Relaxed point defects in BaZn11 (I41/amd)

Each is one defect in a periodic cell, named by the atoms that it adds and removes. Nearby atoms may have rearranged, and its site needn't be the most stable one. Unless it was free, the lattice is the bulk crystal's, which may come from another functional.

One interstitial H atom (Ba4HZn44), relaxed in r2SCAN with the lattice free:
49
Lattice="10.6977 -0.0081 -6.9335 16.0493 -5.3627 -3.4688 -32.1001 0.005 6.9226" pbc="T T T"
Zn 20.075 -4.911 -8.26
Zn 16.098 -2.717 -7.842
Zn 16.062 -5.329 -6.95
Zn 13.83 -4.022 -6.503
Ba 10.698 -2.687 -6.099
Ba 5.357 -2.702 -4.363
Zn 8.499 -4.032 -3.951
Zn -2.177 -4.051 -3.919
Zn 2.196 -4.045 -3.929
Zn 12.908 -4.038 -3.931
Zn -2.177 -1.394 -3.917
Zn 2.23 -1.371 -3.941
Zn 8.496 -1.373 -3.943
Zn 0.023 -2.573 -2.727
Zn -6.687 -4.908 -2.211
Zn -4.038 -4.919 -2.216
Zn 4.049 -4.93 -2.212
Zn 6.704 -4.914 -2.203
Zn -6.69 -0.492 -2.208
Zn -4.029 -0.47 -2.217
Zn 4.044 -0.461 -2.245
Zn -8.036 -2.703 -1.753
Zn -2.765 -2.69 -1.765
Zn 2.785 -2.684 -1.774
Zn 8.047 -2.698 -1.763
H -0.01 -3.758 -1.373
Zn -1.403 -4.965 -1.311
Zn -9.365 -4.925 -1.327
Zn 1.407 -4.949 -1.317
Zn -12.034 -0.481 -1.32
Zn -9.367 -0.479 -1.316
Zn -1.343 -0.474 -1.317
Zn 1.364 -0.469 -1.318
Zn -5.376 -2.695 -0.904
Zn -16.042 -0.092 -0.084
Zn -5.347 -0.03 -0.031
Zn -13.817 -4.017 0.423
Zn -7.564 -4.027 0.428
Zn -3.138 -4.021 0.423
Zn -18.275 -1.371 0.421
Zn -13.823 -1.37 0.422
Zn -7.561 -1.361 0.418
Zn -3.127 -1.367 0.422
Ba -10.689 -2.689 0.838
Ba -16.043 -2.706 2.567
Zn -19.218 -1.388 3.003
Zn -21.401 -0.007 3.438
Zn -21.405 -2.701 4.308
Zn -25.394 -0.484 4.695
